Relaxed structures from a DFT study of F on O's site next to F on O's site in Al2O3 (R-3c)

They can include metastable forms and reference structures, such as a clean host or a free molecule. Learned potentials proposed many of the starting structures, and made any amorphous part.

A periodic cell (Al76F2O112, charge -2), relaxed in r2SCAN:
190
Lattice="4.7594 10.9914 -4.332 7.1392 -9.6175 -4.332 -11.8986 -1.3739 -4.332" pbc="T T T"
O -0.73 -1.499 -11.909
O 1.638 0.075 -11.897
O -0.95 1.344 -11.911
Al -0.009 -0.012 -11.067
Al 0.018 -2.759 -10.574
Al -2.383 1.368 -10.591
Al 2.354 1.36 -10.562
O 3.132 -2.776 -9.769
O -4.023 -1.265 -9.751
O -4.025 1.258 -9.764
O -3.831 4.115 -9.76
O -1.645 5.383 -9.759
O -1.658 -5.382 -9.732
O -3.838 -4.118 -9.744
O 0.992 -4.124 -9.714
O -1.639 -2.862 -9.744
O 0.718 -1.263 -9.743
O 5.497 -1.255 -9.742
O -1.472 -0.01 -9.744
O 3.3 0.002 -9.732
O 0.7 1.242 -9.723
O 5.474 1.253 -9.715
O -1.65 2.853 -9.748
O 0.902 4.112 -9.743
O 3.044 2.77 -9.595
Al 0.06 -5.575 -9.037
Al -4.757 -5.501 -8.901
Al -2.381 -1.383 -8.892
Al 7.143 -1.369 -8.902
Al 2.37 -1.323 -8.9
Al -4.757 2.734 -8.874
Al -0.009 2.745 -8.895
Al 4.745 2.756 -8.893
Al -2.373 6.875 -8.926
Al 2.487 -3.995 -8.49
Al -4.791 -8.268 -8.421
Al -2.375 -4.134 -8.404
Al -4.762 -0.003 -8.423
Al -0.016 0.005 -8.411
Al 4.765 0.008 -8.416
Al 9.523 -0.006 -8.422
Al -2.379 4.124 -8.431
Al 2.375 4.119 -8.424
Al -4.756 8.254 -8.427
Al -0.31 -7.83 -7.912
O -5.506 -6.766 -7.586
O -3.341 -5.488 -7.577
O -5.505 -4.233 -7.585
O 4.111 -4.205 -7.623
O -3.12 -2.633 -7.582
O 6.428 -2.625 -7.578
O 1.655 -2.549 -7.608
O -5.682 -1.405 -7.629
O -0.928 -1.362 -7.568
O 3.85 -1.36 -7.571
O 8.609 -1.374 -7.575
O -3.11 -0.116 -7.579
O 1.648 -0.073 -7.581
O 6.42 -0.111 -7.578
O -5.469 1.469 -7.634
O -0.743 1.487 -7.571
O 8.78 1.472 -7.589
O -3.287 2.75 -7.584
O 1.431 2.76 -7.551
O 6.217 2.759 -7.597
O -0.737 4.019 -7.577
O 4.032 4.015 -7.572
O 8.789 3.996 -7.578
O -5.445 4.058 -7.644
O -7.848 5.591 -7.558
O 1.645 5.608 -7.575
O -3.077 5.655 -7.638
O -5.675 6.873 -7.582
O -0.904 6.882 -7.588
O -3.1 8.149 -7.593
O -0.969 -9.617 -7.538
O -3.234 -8.448 -7.531
O -0.782 -4.163 -7.536
O 4.046 1.477 -7.544
F 1.806 -4.899 -7.123
Al -2.421 -6.941 -6.762
Al 2.384 -6.903 -6.821
Al -4.71 5.511 -6.804
Al -7.148 -6.875 -6.744
Al -4.77 -2.746 -6.746
Al 0 -2.736 -6.715
Al 4.779 -2.738 -6.738
Al 9.525 -2.749 -6.725
Al -7.114 1.344 -6.684
Al -2.396 1.375 -6.734
Al 2.382 1.39 -6.734
Al 7.137 1.381 -6.741
Al 0.006 5.503 -6.74
Al 4.758 5.498 -6.736
Al -2.394 9.639 -6.747
Al -0.118 -5.537 -6.408
Al 2.352 -9.627 -6.257
Al -4.759 -5.497 -6.261
Al -7.143 -1.373 -6.268
Al 2.379 -1.365 -6.262
Al 7.146 -1.37 -6.252
Al -9.507 2.737 -6.25
Al -2.352 6.896 -6.275
Al 2.386 6.874 -6.256
Al 7.139 6.865 -6.27
Al 4.78 -5.509 -6.244
Al -2.403 -1.365 -6.239
Al 4.761 2.75 -6.25
Al -4.739 2.802 -6.157
Al 0.002 2.75 -6.249
O -6.49 2.724 -5.758
O -3.849 4.392 -5.579
O 0.9 -6.854 -5.48
O -6.385 0.059 -5.526
O 3.098 -8.142 -5.418
O 5.7 -6.883 -5.394
O -1.674 -5.608 -5.386
O 3.159 -5.634 -5.361
O 7.87 -5.612 -5.408
O -8.793 -4.008 -5.423
O -4.034 -4.008 -5.416
O 0.655 -3.984 -5.365
O 5.494 -4.011 -5.416
O -6.223 -2.758 -5.435
O 3.292 -2.762 -5.431
O -1.487 -2.715 -5.384
O -8.797 -1.483 -5.413
O -4.052 -1.478 -5.409
O 0.729 -1.469 -5.414
O 5.483 -1.491 -5.424
O -1.648 0.113 -5.405
O 3.105 0.107 -5.412
O -8.611 1.416 -5.351
O -3.824 1.356 -5.418
O 0.92 1.375 -5.405
O 5.683 1.367 -5.432
O -1.637 2.638 -5.408
O 3.102 2.633 -5.423
O 0.739 4.239 -5.41
O 5.491 4.234 -5.421
O -1.413 5.527 -5.425
O 3.302 5.502 -5.415
O 0.748 6.771 -5.408
O 5.487 6.763 -5.425
O 3.11 8.355 -5.403
O 0.919 9.616 -5.413
Al 4.744 -8.254 -4.575
Al -2.382 -4.119 -4.573
Al 2.341 -4.136 -4.605
Al -4.879 0.036 -4.575
Al 0.001 0.001 -4.567
Al 4.759 0.001 -4.577
Al -2.321 4.143 -4.579
Al 2.389 4.12 -4.569
Al 4.764 8.235 -4.57
Al -9.499 0.02 -4.548
F -4.979 3.145 -4.196
Al 2.388 -6.865 -4.119
Al -0.014 -2.755 -4.082
Al 4.746 -2.758 -4.092
Al -4.756 -2.732 -4.101
Al -2.378 1.361 -4.081
Al 2.379 1.372 -4.086
Al 0.027 5.51 -4.088
Al 4.769 5.467 -4.078
O 1.642 -5.39 -3.26
O 4.02 -1.271 -3.258
O 4.016 1.256 -3.26
O 3.793 4.097 -3.298
O -0.937 -4.114 -3.225
O 3.83 -4.122 -3.248
O -3.114 -2.854 -3.241
O 1.646 -2.857 -3.247
O -5.506 -1.289 -3.244
O -0.734 -1.263 -3.239
O -3.325 0.008 -3.239
O 1.459 -0.008 -3.248
O -5.603 1.171 -3.169
O -0.718 1.251 -3.244
O -2.975 2.842 -3.17
O 1.645 2.848 -3.245
O -0.875 4.136 -3.246
O 1.655 5.395 -3.24
Al -2.394 -1.364 -2.41
Al 2.377 -1.378 -2.407
Al 0.012 2.741 -2.401
Al 0.003 -0.003 -1.921
O 0.917 -1.38 -1.082
O -1.654 -0.115 -1.083
O 0.735 1.471 -1.083
